Relaxed point defects in CsThCuTe3 (Cmcm)

Each is one defect in a periodic cell, named by the atoms that it adds and removes. Nearby atoms may have rearranged, and its site needn't be the most stable one. Unless it was free, the lattice is the bulk crystal's, which may come from another functional.

One Te vacancy (Cs8Cu8Te23Th8, charge +2), relaxed in r2SCAN:
47
Lattice="6.7049 8.5494 0 4.4699 0 11.6946 11.1748 -8.5494 0" pbc="T T T"
Th 13.404 -0.008 0.016
Th 17.845 -0.074 0.095
Te 11.174 2.079 0.748
Te 8.964 -6.512 0.786
Te 2.255 1.945 0.843
Te 6.684 2.03 0.768
Cs 6.723 -4.208 2.916
Cs 11.196 -4.178 2.94
Cs 15.576 -4.211 2.931
Te 9.056 -1.085 2.863
Te 13.411 -1.039 2.928
Cu 11.249 0.552 2.895
Cu 7.375 0.798 2.879
Cs 8.961 4.417 2.915
Cu 12.737 -7.805 2.972
Te 17.744 -1.119 2.988
Cu 15.582 0.547 2.952
Te 6.674 1.984 5.009
Te 13.417 -6.566 5.086
Te 11.158 2.055 5.056
Te 15.647 2.061 5.104
Th 8.968 -0.045 5.753
Th 13.406 -0.005 5.835
Th 17.833 -0.021 5.907
Th 4.468 0.045 6.104
Te 6.669 -2.055 6.588
Te 11.161 -2.067 6.618
Te 15.62 -2.067 6.637
Te 8.99 6.497 6.589
Te 8.924 1.065 8.677
Cs 15.656 4.118 8.737
Cs 13.381 -4.377 8.804
Cu 6.71 -0.541 8.774
Cu 11.183 -0.528 8.757
Cu 15.651 -0.527 8.779
Cu 20.118 -0.536 8.78
Te 13.404 1.032 8.75
Te 17.897 1.022 8.789
Cs 6.701 4.216 8.759
Cs 11.205 4.16 8.787
Te 4.484 1.054 8.871
Te 15.641 -2.059 10.924
Te 20.116 -2.082 10.921
Te 11.136 -2.046 10.941
Te 13.457 6.48 10.95
Th 8.951 0.046 11.441
Th 13.444 0.008 11.638

One Cs vacancy (Cs7Cu8Te24Th8, charge -1), loosely relaxed in r2SCAN:
47
Lattice="6.7049 8.5494 0 4.4699 0 11.6946 11.1748 -8.5494 0" pbc="T T T"
Th 4.464 0.001 0
Th 8.951 0.021 0.001
Th 13.412 0.002 0.014
Th 17.877 -0.007 0.012
Te 8.961 -6.51 0.778
Te 2.218 2.032 0.782
Te 6.691 2.072 0.791
Te 11.189 2.099 0.76
Cs 6.88 -4.159 2.919
Cs 15.468 -4.156 2.921
Te 4.49 -1.061 2.913
Te 17.867 -1.068 2.918
Te 8.993 -1.015 2.914
Te 13.355 -1.046 2.917
Cu 2.23 0.492 2.922
Cu 6.753 0.491 2.92
Cu 15.594 0.475 2.907
Cu 11.186 0.563 2.908
Cs 8.938 4.391 2.922
Te 15.665 2.046 5.035
Te 6.694 2.066 5.049
Te 13.395 -6.513 5.058
Te 11.182 2.098 5.061
Th 4.461 -0.006 5.833
Th 8.955 0.012 5.827
Th 13.415 0.008 5.826
Th 17.873 -0.001 5.833
Te 6.724 -2.063 6.622
Te 15.637 -2.072 6.625
Te 11.173 -2.042 6.633
Te 8.941 6.462 6.629
Cs 15.667 4.161 8.74
Cs 13.416 -4.388 8.765
Cu 6.716 -0.521 8.768
Cu 11.181 -0.52 8.77
Cu 15.647 -0.52 8.767
Cu 20.122 -0.526 8.765
Te 4.477 1.019 8.77
Te 8.942 1.034 8.769
Te 13.412 1.041 8.765
Te 17.891 1.02 8.764
Cs 6.691 4.161 8.795
Cs 11.181 4.16 8.764
Te 11.187 -2.055 10.919
Te 20.108 -2.072 10.911
Te 15.635 -2.035 10.91
Te 13.423 6.47 10.904

One Cu vacancy (Cs8Cu7Te24Th8, charge -1), loosely relaxed in r2SCAN:
47
Lattice="6.7049 8.5494 0 4.4699 0 11.6946 11.1748 -8.5494 0" pbc="T T T"
Th 0.007 -0.004 -0.001
Th 8.958 0.023 0.039
Th 13.404 0.034 0.039
Te 11.179 2.11 0.613
Te 8.983 -6.465 0.781
Te 2.23 2.073 0.779
Te 6.671 2.078 0.763
Cs 15.663 -4.159 2.918
Cs 11.178 -4.06 2.933
Te 8.774 -1.074 2.923
Te 17.931 -1.051 2.918
Te 4.44 -1.023 2.921
Te 13.565 -1.036 2.917
Cu 2.23 0.521 2.92
Cu 6.652 0.535 2.921
Cu 15.737 0.518 2.92
Cs 8.988 4.298 2.924
Cs 13.337 4.316 2.928
Te 13.415 -6.475 5.06
Te 6.675 2.081 5.077
Te 15.676 2.078 5.063
Te 11.169 2.109 5.221
Th 4.464 -0.01 5.846
Th 8.957 0.016 5.802
Th 13.392 0.029 5.814
Th 17.89 -0.002 5.848
Te 6.703 -2.061 6.638
Te 11.176 -2.069 6.602
Te 15.65 -2.058 6.635
Te 8.946 6.465 6.618
Cs 11.189 4.115 8.736
Cs 13.409 -4.369 8.776
Cu 6.708 -0.525 8.782
Cu 11.175 -0.527 8.754
Cu 15.666 -0.529 8.79
Cu 20.133 -0.524 8.75
Te 4.477 1.029 8.768
Te 8.932 1.013 8.767
Te 13.419 0.994 8.775
Te 17.905 1.014 8.773
Cs 15.647 4.128 8.79
Cs 6.712 4.168 8.783
Te 11.173 -2.056 10.904
Te 15.665 -2.061 10.95
Te 20.122 -2.051 10.905
Te 13.399 6.467 10.914
Th 8.931 -0.009 11.682

One Th vacancy (Cs8Cu8Te24Th7, charge -4), relaxed in r2SCAN:
47
Lattice="6.7049 8.5494 0 4.4699 0 11.6946 11.1748 -8.5494 0" pbc="T T T"
Th 4.283 -0.011 0.043
Te 8.797 -6.377 0.809
Te 6.714 2.026 0.779
Te 11.16 2.04 0.771
Te 2.368 2.167 0.813
Cs 11.192 -4.283 2.781
Cs 15.726 -4.041 2.823
Te 17.867 -0.818 2.785
Cs 8.862 4.54 2.757
Cs 6.637 -4.141 2.885
Te 8.959 -1.065 2.936
Te 13.383 -1.023 2.928
Cu 6.735 0.492 2.928
Cu 11.159 0.519 2.925
Cu 15.579 0.598 2.943
Te 4.474 -0.992 3.002
Cu 2.268 0.618 2.954
Te 13.446 -6.433 5.14
Te 6.726 2.053 5.067
Te 11.15 2.072 5.064
Te 15.608 2.109 5.122
Th 17.894 -0.018 5.665
Th 13.417 0.012 5.824
Th 8.932 -0.009 5.86
Th 4.454 0.021 6.016
Te 8.901 6.439 6.542
Te 6.741 -2.104 6.563
Te 11.202 -2.071 6.615
Te 15.624 -2.05 6.617
Cu 6.769 -0.592 8.742
Cu 20.072 -0.616 8.734
Te 17.873 0.993 8.683
Te 13.389 1.069 8.749
Cu 11.191 -0.517 8.752
Cu 15.611 -0.488 8.756
Te 8.967 1.025 8.754
Cs 15.71 4.145 8.799
Cs 13.486 -4.538 8.925
Te 4.479 0.821 8.895
Cs 6.622 4.044 8.864
Cs 11.157 4.286 8.903
Te 19.973 -2.164 10.876
Te 11.19 -2.039 10.907
Te 15.637 -2.02 10.907
Te 13.549 6.376 10.87
Th 18.066 0.011 11.641
Th 13.408 0.001 11.689

One Th vacancy (Cs8Cu8Te24Th7, charge -3, atomic moments summing to 0.7 μB), relaxed in r2SCAN:
47
Lattice="6.7049 8.5494 0 4.4699 0 11.6946 11.1748 -8.5494 0" pbc="T T T"
Th 4.294 -0.029 0.03
Te 8.83 -6.379 0.81
Te 6.695 2.018 0.777
Te 11.16 2.046 0.773
Te 2.352 2.174 0.796
Cs 11.19 -4.264 2.812
Te 17.89 -0.77 2.775
Cs 8.853 4.523 2.771
Cs 6.652 -4.151 2.884
Cs 15.733 -4.039 2.851
Te 8.956 -1.06 2.93
Te 13.4 -1.013 2.928
Cu 6.728 0.494 2.927
Cu 11.16 0.517 2.92
Cu 15.583 0.622 2.932
Cu 2.31 0.66 2.917
Te 4.47 -0.999 2.991
Te 13.449 -6.443 5.143
Te 6.724 2.051 5.069
Te 11.147 2.072 5.06
Te 15.605 2.112 5.128
Th 17.881 -0.012 5.686
Th 13.41 0.016 5.831
Th 8.938 -0.014 5.853
Th 4.465 0.018 5.998
Te 8.897 6.45 6.539
Te 6.74 -2.105 6.557
Te 11.2 -2.072 6.618
Te 15.625 -2.05 6.616
Te 17.878 0.999 8.695
Cu 20.037 -0.658 8.768
Cu 6.769 -0.608 8.751
Cu 11.19 -0.518 8.757
Cu 15.62 -0.494 8.758
Te 8.954 1.018 8.757
Te 13.393 1.06 8.754
Cs 6.613 4.041 8.831
Cs 15.695 4.151 8.798
Cs 13.492 -4.519 8.911
Te 4.457 0.773 8.911
Cs 11.158 4.266 8.869
Te 19.994 -2.173 10.885
Te 11.186 -2.046 10.906
Te 15.652 -2.018 10.908
Te 13.517 6.388 10.87
Th 13.408 0 11.69
Th 18.053 0.032 11.655

One interstitial Te atom (Cs8Cu8Te25Th8, charge -2), loosely relaxed in r2SCAN:
49
Lattice="6.7049 8.5494 0 4.4699 0 11.6946 11.1748 -8.5494 0" pbc="T T T"
Th 9.004 0.012 0.348
Te 8.963 -6.37 0.696
Te 2.216 2.113 0.704
Te 6.597 2.064 0.76
Te 4.284 -1.01 2.804
Te 17.749 -0.866 2.833
Cs 12.93 4.001 2.789
Cs 11.121 -4.077 2.935
Cs 15.553 -4.145 2.866
Te 8.267 -1.63 2.932
Cu 6.492 0.437 2.894
Cu 2.126 0.573 2.871
Cu 15.651 0.71 2.878
Te 9.722 1.636 2.872
Te 13.554 -0.913 2.973
Cs 8.579 4.823 2.964
Cu 11.866 0.757 3.706
Te 13.396 -6.473 5.038
Te 6.564 2.079 5.004
Te 15.708 2.085 5.11
Th 8.987 0.083 5.471
Th 4.473 -0.06 5.75
Th 17.924 -0.017 5.8
Te 11.521 2.167 5.801
Th 13.552 -0.071 6.089
Te 11.154 -2.047 6.478
Te 6.715 -1.979 6.586
Te 8.963 6.406 6.573
Te 15.791 -2.191 6.659
Cs 15.636 4.181 8.46
Te 8.911 0.974 8.59
Cu 11.105 -0.596 8.694
Cu 20.166 -0.575 8.687
Cu 6.621 -0.475 8.743
Te 17.964 0.932 8.682
Te 4.425 1.065 8.665
Cs 13.367 -4.324 8.822
Cu 15.73 -0.655 8.824
Cs 6.764 4.123 8.841
Te 13.441 0.804 8.983
Cs 11.251 4.104 8.985
Te 11.159 -2.037 10.896
Te 20.15 -2.042 10.9
Te 13.354 6.524 10.876
Te 15.697 -2.088 11.071
Th 8.942 0.003 11.525
Th 15.63 -8.461 11.589
Th 17.882 0.081 11.649
Te 15.8 2.253 11.575

One interstitial Te atom (Cs8Cu8Te25Th8, charge -1, atomic moments summing to 0.6 μB), loosely relaxed in r2SCAN:
49
Lattice="6.7049 8.5494 0 4.4699 0 11.6946 11.1748 -8.5494 0" pbc="T T T"
Th 8.915 -0.105 0.201
Te 8.924 -6.396 0.717
Te 6.612 2.045 0.721
Te 2.214 2.12 0.716
Te 9.833 1.574 2.591
Te 4.305 -0.982 2.834
Cs 12.999 4.043 2.846
Cs 15.609 -4.168 2.853
Cs 11.119 -4.082 2.929
Te 8.275 -1.575 2.92
Te 17.784 -0.874 2.878
Cu 6.52 0.478 2.875
Cu 2.148 0.593 2.893
Cu 15.669 0.7 2.904
Te 13.598 -0.976 2.984
Cs 8.66 4.805 3.069
Cu 11.85 0.66 3.665
Te 6.651 2.085 4.988
Te 13.399 -6.437 5.058
Te 15.683 2.1 5.122
Th 8.996 0.062 5.489
Te 11.459 2.125 5.721
Th 4.47 0.001 5.769
Th 17.919 0.026 5.831
Th 13.56 -0.08 6.055
Te 11.164 -2.043 6.473
Te 6.711 -1.947 6.574
Te 8.963 6.478 6.617
Te 15.795 -2.166 6.66
Cs 15.59 4.227 8.472
Te 8.909 0.952 8.591
Cu 11.119 -0.603 8.705
Cu 20.123 -0.512 8.745
Te 4.433 1.076 8.703
Cs 13.373 -4.346 8.783
Cu 15.709 -0.649 8.831
Cu 6.614 -0.492 8.772
Te 17.898 0.99 8.751
Cs 6.776 4.112 8.828
Te 13.438 0.843 8.931
Cs 11.222 4.117 8.929
Te 11.097 -2.092 10.869
Te 20.13 -2.032 10.916
Te 13.333 6.507 10.901
Te 15.692 -2.111 11.047
Th 8.909 0.004 11.539
Th 15.63 -8.462 11.628
Th 17.887 0.027 11.689
Te 15.726 2.267 11.657

One interstitial Cs atom (Cs9Cu8Te24Th8, charge +1), relaxed in r2SCAN:
49
Lattice="6.7049 8.5494 0 4.4699 0 11.6946 11.1748 -8.5494 0" pbc="T T T"
Th 4.41 0.122 0.019
Th 6.682 8.473 0.026
Te 11.092 1.887 0.713
Te 15.578 1.882 0.802
Te 6.706 2.082 0.781
Te 2.141 2.052 0.855
Cs 6.563 -4.011 1.257
Cs 11.09 -4.236 2.921
Cs 15.593 -4.198 2.937
Te 13.342 -1.173 2.902
Te 4.484 -1.059 2.939
Te 8.826 -1.094 2.907
Te 17.877 -1.149 2.931
Cu 15.6 0.323 2.92
Cu 11.125 0.369 2.867
Cu 6.674 0.52 2.921
Cs 8.927 4.357 2.927
Cu 2.195 0.451 2.961
Cs 13.583 4.543 4.654
Te 11.165 1.965 4.96
Te 13.324 -6.547 5.093
Te 15.713 1.824 5.08
Te 6.638 2.093 5.055
Th 13.38 -0.13 5.812
Th 8.875 0.082 5.841
Th 17.913 -0.202 5.877
Th 4.42 0.044 5.881
Te 11.035 -2.075 6.508
Te 15.594 -2.176 6.602
Te 9.031 6.386 6.658
Te 6.674 -1.769 7.055
Cu 11.115 -0.282 8.423
Cs 13.314 -4.445 8.604
Cu 15.59 -0.612 8.741
Te 13.427 1.043 8.68
Cu 20.089 -0.6 8.794
Te 17.838 0.914 8.771
Te 4.359 1.071 8.843
Te 8.908 1.211 8.766
Cs 6.63 4.149 8.783
Cs 15.631 4.092 8.753
Cs 11.206 4.153 8.954
Cu 6.683 -0.249 9.123
Te 11.039 -1.822 10.482
Te 15.503 -2.162 10.889
Te 20.107 -2.156 10.934
Te 13.468 6.492 11.021
Th 13.313 -0.051 11.626
Th 17.818 -0.188 11.661

One interstitial Cu atom (Cs8Cu9Te24Th8, charge +1), loosely relaxed in r2SCAN:
49
Lattice="6.7049 8.5494 0 4.4699 0 11.6946 11.1748 -8.5494 0" pbc="T T T"
Te 6.752 2.104 0.749
Te 8.891 -6.457 0.762
Te 2.228 1.967 0.811
Te 11.162 2.076 0.761
Cu 2.252 -0.885 1.475
Cs 6.686 -4.16 2.928
Cs 11.173 -4.166 2.912
Cs 15.63 -4.163 2.919
Te 8.931 -1.051 2.871
Te 4.485 -1.036 2.883
Te 13.397 -1.046 2.892
Te 17.889 -1.035 2.899
Cu 6.774 0.545 2.865
Cu 11.155 0.52 2.896
Cu 15.574 0.534 2.875
Cs 8.947 4.317 2.994
Cu 2.247 0.71 3.205
Te 6.695 2.031 5.035
Te 11.173 2.04 5.049
Te 15.649 2.041 5.034
Te 13.411 -6.387 5.226
Th 4.462 0.008 5.839
Th 8.941 -0.015 5.782
Th 13.411 -0.012 5.815
Th 17.879 0.013 5.861
Te 11.164 -2.055 6.591
Te 15.663 -2.053 6.581
Te 8.944 6.501 6.588
Te 6.691 -2.018 6.66
Cu 11.173 -0.511 8.733
Cu 15.651 -0.52 8.736
Cu 20.115 -0.526 8.74
Te 13.415 1.031 8.733
Te 4.442 1.085 8.73
Te 8.946 1.077 8.691
Cs 15.658 4.146 8.731
Cs 6.698 4.175 8.719
Cs 11.179 4.159 8.734
Cs 13.396 -4.35 8.77
Cu 6.688 -0.406 8.772
Te 17.876 1.033 8.757
Te 11.196 -2.058 10.874
Te 15.638 -2.068 10.882
Te 20.082 -2.074 10.881
Te 13.408 6.524 10.88
Th 13.442 0.008 11.648
Th 22.214 0.044 11.603
Th 9.065 0.064 11.57
Th 17.838 0 11.676

One interstitial Th atom (Cs8Cu8Te24Th9, charge +4), loosely relaxed in r2SCAN:
49
Lattice="6.7049 8.5494 0 4.4699 0 11.6946 11.1748 -8.5494 0" pbc="T T T"
Te 8.852 -6.394 0.69
Te 6.797 1.931 0.695
Te 11.137 1.905 0.688
Te 2.352 2.102 0.705
Th 8.998 1.948 2.834
Cs 4.529 4.392 2.825
Cs 6.633 -4.161 2.865
Cs 11.192 -4.226 2.873
Te 8.934 -1.079 2.877
Te 13.563 -1.122 2.865
Te 4.395 -0.995 2.942
Te 17.729 -0.679 2.92
Cu 11.561 0.442 2.869
Cu 6.415 0.512 2.897
Cu 2.2 0.653 2.901
Cu 15.462 0.751 2.9
Cs 8.588 5.272 3.382
Te 11.136 1.918 5.034
Te 13.49 -6.387 5.067
Te 6.834 1.984 5.056
Te 15.508 2.155 5.112
Th 13.543 -0.141 5.796
Th 4.38 0.027 5.901
Th 17.871 0.208 5.859
Th 8.96 -0.347 6.069
Te 11.284 -2.204 6.587
Te 6.574 -2.119 6.635
Te 15.788 -2.064 6.553
Te 8.889 6.623 6.719
Cs 13.486 -4.457 8.708
Cu 11.195 -0.65 8.729
Cu 15.699 -0.57 8.719
Te 13.405 0.951 8.697
Te 4.541 1.094 8.745
Cs 15.563 4.096 8.708
Cu 6.717 -0.541 8.775
Cu 20.143 -0.39 8.836
Te 8.992 0.964 8.772
Te 17.863 1.096 8.8
Cs 6.818 4.137 8.77
Cs 11.159 4.138 8.769
Te 15.79 -2.168 10.84
Te 11.068 -2.215 10.868
Te 20.239 -2.04 10.889
Te 13.321 6.469 10.939
Th 13.423 -0.395 11.371
Th 18.027 -0.078 11.615
Th 15.653 -8.402 11.673
Th 8.834 -0.12 11.666

One interstitial Th atom (Cs8Cu8Te24Th9, charge +3, atomic moments summing to 0.6 μB), loosely relaxed in r2SCAN:
49
Lattice="6.7049 8.5494 0 4.4699 0 11.6946 11.1748 -8.5494 0" pbc="T T T"
Te 8.878 -6.422 0.697
Te 6.7 1.987 0.684
Te 11.239 1.969 0.681
Te 2.327 2.089 0.696
Th 8.993 1.907 2.729
Cs 15.682 -4.161 2.831
Cs 6.643 -4.165 2.856
Cs 11.201 -4.228 2.858
Te 8.925 -1.123 2.914
Te 13.571 -1.112 2.893
Te 4.384 -1 2.926
Te 17.754 -0.727 2.923
Cu 6.395 0.52 2.873
Cu 11.615 0.503 2.865
Cu 2.197 0.647 2.898
Cu 15.513 0.715 2.904
Cs 8.633 5.199 3.381
Te 11.114 1.94 5.026
Te 6.829 1.983 5.029
Te 13.473 -6.397 5.067
Te 15.528 2.152 5.102
Th 13.515 -0.106 5.837
Th 4.396 0.029 5.88
Th 17.861 0.185 5.864
Th 8.955 -0.331 6.037
Te 11.281 -2.207 6.593
Te 6.571 -2.132 6.632
Te 15.764 -2.059 6.564
Te 8.897 6.613 6.708
Cs 13.476 -4.433 8.74
Cu 11.186 -0.641 8.728
Cu 15.691 -0.556 8.73
Te 13.4 0.942 8.732
Te 4.533 1.086 8.739
Cs 15.577 4.096 8.713
Cu 6.714 -0.541 8.759
Cu 20.144 -0.399 8.828
Te 8.981 0.975 8.753
Te 17.873 1.088 8.801
Cs 6.795 4.145 8.785
Cs 11.161 4.126 8.776
Te 11.097 -2.187 10.873
Te 15.75 -2.145 10.853
Te 20.237 -2.056 10.881
Te 13.323 6.461 10.918
Th 13.421 -0.293 11.516
Th 8.862 -0.126 11.641
Th 18 -0.101 11.626
Th 15.652 -8.428 11.671

Te in place of one Cs atom (Cs7Cu8Te25Th8, charge +1), loosely relaxed in r2SCAN:
48
Lattice="6.7049 8.5494 0 4.4699 0 11.6946 11.1748 -8.5494 0" pbc="T T T"
Th 8.948 0.117 0.008
Th 17.856 -0.012 0.106
Te 8.858 -6.367 0.689
Te 11.248 2.13 0.728
Te 2.258 2.174 0.678
Te 6.654 2.122 0.767
Te 11.143 -6.19 2.531
Cu 15.568 0.472 2.848
Te 17.858 -1.306 2.941
Te 13.335 -0.985 2.907
Te 4.452 -0.933 2.925
Te 8.978 -0.932 2.911
Cu 2.147 0.48 2.9
Cu 6.751 0.586 2.92
Cu 11.162 0.643 2.91
Cs 8.997 4.355 2.895
Cs 15.457 -4.14 2.959
Cs 6.824 -4.038 2.981
Te 13.313 -6.49 5.032
Te 15.735 2.055 4.977
Te 6.658 2.131 5.073
Te 11.204 2.155 5.077
Th 13.362 0.018 5.838
Th 8.941 0.099 5.818
Th 17.881 -0.14 5.883
Th 4.498 0.016 5.891
Te 15.584 -2.082 6.62
Te 6.734 -2.01 6.639
Te 11.144 -1.982 6.618
Te 8.996 6.462 6.641
Cs 13.373 -4.343 8.714
Cu 15.653 -0.514 8.745
Cu 11.201 -0.447 8.745
Te 13.452 1.089 8.739
Cs 6.68 4.188 8.725
Cu 6.689 -0.495 8.8
Cu 20.118 -0.52 8.771
Te 4.446 1.039 8.828
Te 17.888 1.031 8.755
Te 8.928 1.06 8.79
Cs 11.201 4.178 8.803
Cs 15.664 4.229 8.781
Te 11.218 -2.005 10.887
Te 15.587 -2.042 10.883
Te 20.103 -2.046 10.934
Te 13.397 6.525 10.949
Th 17.804 -0.081 11.658
Th 8.995 -0.036 11.661

Te in place of one Cs atom (Cs7Cu8Te25Th8, charge -1), relaxed in r2SCAN:
48
Lattice="6.7049 8.5494 0 4.4699 0 11.6946 11.1748 -8.5494 0" pbc="T T T"
Th 8.931 0.041 0.021
Th 11.169 -8.273 0.055
Te 6.692 2.04 0.815
Te 11.149 2.084 0.8
Te 2.7 2.118 0.891
Te 15.187 2.119 0.892
Te 11.173 -5.404 1.041
Te 4.52 -1.099 2.934
Te 8.992 -1.074 2.918
Te 13.263 -1.116 2.941
Te 17.86 -0.905 2.904
Cu 6.788 0.453 2.933
Cu 11.134 0.538 2.938
Cs 8.892 4.418 2.903
Cu 2.378 0.515 2.968
Cu 15.388 0.49 2.976
Cs 6.773 -4.097 3.147
Cs 15.617 -4.032 3.11
Te 13.426 -6.491 5.084
Te 6.709 2.031 5.062
Te 15.616 2.04 5.094
Te 11.15 2.068 5.091
Th 4.458 -0.012 5.835
Th 8.946 -0.027 5.829
Th 13.391 -0.018 5.838
Th 17.874 0.039 5.848
Te 15.653 -2.058 6.631
Te 8.918 6.484 6.631
Te 6.697 -2.066 6.665
Te 11.168 -2.065 6.654
Cs 13.425 -4.419 8.748
Cu 15.609 -0.457 8.732
Te 4.482 1.042 8.743
Cu 6.727 -0.514 8.8
Cu 11.183 -0.527 8.784
Cu 20.104 -0.509 8.767
Te 8.953 1.015 8.771
Te 17.869 1.036 8.779
Te 13.375 1.062 8.764
Cs 11.156 4.178 8.822
Cs 15.62 4.162 8.811
Cs 6.724 4.171 8.898
Te 15.563 -2.011 10.822
Te 11.242 -2.115 10.91
Te 20.185 -1.959 10.963
Te 13.316 6.564 10.972
Th 8.997 -0.132 11.657
Th 17.799 -0.105 11.689

Te in place of one Cs atom (Cs7Cu8Te25Th8, charge -3), loosely relaxed in r2SCAN:
48
Lattice="6.7049 8.5494 0 4.4699 0 11.6946 11.1748 -8.5494 0" pbc="T T T"
Th 13.463 -0.036 0.019
Th 9.094 -0.642 0.094
Th 4.518 -0.013 0.101
Th 6.71 8.411 0.076
Te 11.133 1.878 0.749
Te 2.2 1.937 0.823
Te 6.83 1.872 0.775
Te 15.721 1.823 0.861
Te 9.682 -3.408 1.082
Cs 15.496 -4.201 2.835
Cs 8.976 4.235 2.88
Cs 6.74 -4.173 2.983
Te 17.914 -1.197 2.991
Te 4.507 -1.076 3.022
Te 13.306 -1.108 2.971
Cu 15.596 0.293 2.963
Cu 2.247 0.399 2.957
Cu 11.239 0.601 3.043
Cu 6.587 0.651 3.091
Te 8.867 -0.72 3.166
Te 13.425 -6.513 5.034
Te 15.672 2.014 4.997
Te 6.619 2.2 5.221
Te 11.234 2.157 5.193
Th 4.469 0.044 5.915
Th 13.429 0.007 5.889
Th 17.895 0.024 5.855
Th 8.948 0.099 5.975
Te 15.673 -2.09 6.517
Te 6.71 -2.014 6.698
Te 11.147 -2.018 6.653
Te 8.971 6.488 6.67
Cu 15.816 -0.33 8.451
Te 18.027 1.162 8.742
Cs 6.773 4.095 8.658
Cs 15.625 4.055 8.669
Cu 11.105 -0.482 8.759
Cu 20.146 -0.521 8.816
Cs 11.263 4.089 8.818
Cs 13.511 -4.302 8.939
Cu 6.732 -0.51 8.856
Te 13.442 0.907 8.869
Te 4.487 1.017 8.87
Te 8.93 1.099 8.908
Te 16.069 -1.986 10.399
Te 10.961 -2.145 10.801
Te 20.152 -2.173 10.889
Te 13.476 6.42 10.948

Te in place of one Cs atom (Cs7Cu8Te25Th8, charge -2, atomic moments summing to 0.6 μB), loosely relaxed in r2SCAN:
48
Lattice="6.7049 8.5494 0 4.4699 0 11.6946 11.1748 -8.5494 0" pbc="T T T"
Th 9.092 -0.48 0.099
Th 4.513 -0.02 0.114
Th 13.494 -0.026 0.095
Th 6.73 8.428 0.081
Te 6.834 1.88 0.781
Te 11.15 1.91 0.757
Te 2.215 1.956 0.833
Te 10.039 -3.294 0.906
Te 15.73 1.883 0.902
Cs 6.871 -4.166 2.895
Cs 15.496 -4.208 2.866
Cs 8.962 4.272 2.888
Te 17.897 -1.178 2.997
Te 4.481 -1.083 3.025
Te 13.309 -1.12 2.991
Cu 15.579 0.327 2.997
Cu 2.216 0.429 2.975
Cu 11.174 0.524 2.993
Te 8.82 -0.851 3.149
Cu 6.572 0.608 3.076
Te 15.661 2.011 5.041
Te 13.413 -6.513 5.07
Te 11.207 2.119 5.122
Te 6.634 2.165 5.207
Th 4.461 0.026 5.919
Th 13.404 0.005 5.886
Th 17.891 0.011 5.858
Th 8.936 0.082 5.971
Te 15.653 -2.097 6.494
Te 6.713 -2.026 6.692
Te 11.134 -2.025 6.668
Te 8.954 6.476 6.66
Cu 15.692 -0.305 8.387
Cs 6.775 4.048 8.671
Cs 15.635 4.084 8.706
Cu 6.736 -0.52 8.849
Cu 11.134 -0.522 8.804
Cu 20.141 -0.545 8.812
Te 17.964 1.075 8.786
Cs 11.24 4.121 8.81
Cs 13.479 -4.336 8.87
Te 4.479 1.007 8.87
Te 13.406 0.956 8.873
Te 8.952 1.061 8.905
Te 16.014 -1.952 10.384
Te 20.137 -2.152 10.919
Te 11.035 -2.147 10.883
Te 13.48 6.423 10.952

Te in place of one Cu atom (Cs8Cu7Te25Th8, charge +3), loosely relaxed in r2SCAN:
48
Lattice="6.7049 8.5494 0 4.4699 0 11.6946 11.1748 -8.5494 0" pbc="T T T"
Th 4.41 0.004 0.026
Te 8.984 -6.422 0.73
Te 6.689 2.06 0.707
Te 11.134 2.045 0.753
Te 2.257 2.107 0.782
Cs 11.205 -4.108 2.916
Te 4.394 -1.053 2.93
Te 8.415 -1.012 2.905
Te 13.936 -1.005 2.916
Te 17.939 -1.009 2.91
Te 11.174 0.164 2.903
Cu 2.24 0.551 2.921
Cu 6.362 0.673 2.918
Cu 15.952 0.704 2.926
Cs 4.54 4.285 2.925
Cs 13.377 4.272 2.929
Cs 8.865 4.409 2.942
Te 13.409 -6.436 5.057
Te 11.17 2.006 5.086
Te 6.689 2.078 5.122
Te 15.684 2.107 5.124
Th 17.952 0.014 5.823
Th 13.618 -0.088 5.939
Th 4.414 0.032 5.859
Th 8.76 -0.096 5.966
Te 11.214 -2.008 6.474
Te 6.601 -2.13 6.634
Te 15.746 -2.084 6.734
Te 8.949 6.482 6.662
Cs 8.953 -4.34 8.569
Cu 6.712 -0.527 8.745
Cu 11.177 -0.531 8.667
Cs 13.459 -4.401 8.763
Cu 15.661 -0.488 8.849
Cu 20.137 -0.518 8.798
Te 4.488 1.036 8.766
Te 8.951 1.038 8.76
Te 13.405 1.072 8.762
Te 17.9 1.073 8.771
Cs 6.733 4.136 8.855
Cs 11.154 4.187 8.896
Te 11.077 -2.127 10.786
Te 20.174 -2.07 10.939
Te 13.429 6.477 10.891
Te 15.661 -1.979 11.034
Th 13.222 -0.117 11.572
Th 18.058 -0.023 11.572
Th 4.533 0.04 11.676

Te in place of one Cu atom (Cs8Cu7Te25Th8, charge +1), loosely relaxed in r2SCAN:
48
Lattice="6.7049 8.5494 0 4.4699 0 11.6946 11.1748 -8.5494 0" pbc="T T T"
Th 8.967 0.145 0.043
Th 13.363 0.185 0.085
Te 11.129 2.378 0.302
Te 9.004 -6.346 0.75
Te 6.656 2.167 0.719
Te 2.251 2.131 0.78
Te 11.219 -0.567 2.842
Cs 13.274 4.245 2.806
Cs 8.923 4.423 2.8
Te 8.261 -1.102 2.875
Te 14.139 -1.069 2.921
Te 4.377 -0.966 2.912
Te 17.97 -0.954 2.942
Cu 6.382 0.73 2.9
Cu 15.998 0.783 2.924
Cs 11.182 -4.269 3.039
Cu 2.235 0.621 2.954
Cs 4.587 4.235 3.012
Te 11.148 1.629 4.616
Te 13.417 -6.432 5.142
Te 6.772 2.034 5.148
Te 15.616 2.061 5.173
Th 8.828 -0.218 5.888
Th 13.527 -0.18 5.931
Th 4.436 0.036 5.858
Th 17.93 0.028 5.9
Te 6.58 -2.14 6.647
Te 11.2 -2.137 6.628
Te 8.959 6.494 6.649
Te 15.745 -2.123 6.726
Cu 6.707 -0.51 8.729
Cu 11.161 -0.522 8.712
Te 8.955 1.028 8.677
Te 13.378 1.019 8.725
Cs 15.64 4.17 8.665
Cu 15.656 -0.507 8.803
Cu 20.171 -0.459 8.754
Te 17.899 1.034 8.803
Te 4.503 1.081 8.756
Cs 13.411 -4.379 8.901
Cs 6.755 4.189 8.925
Cs 11.127 4.224 8.983
Te 11.201 -1.948 10.911
Te 13.413 6.553 10.908
Te 15.653 -1.983 11.028
Te 20.072 -1.903 10.956
Th 15.656 -8.477 11.685
Th 8.935 0.048 11.659
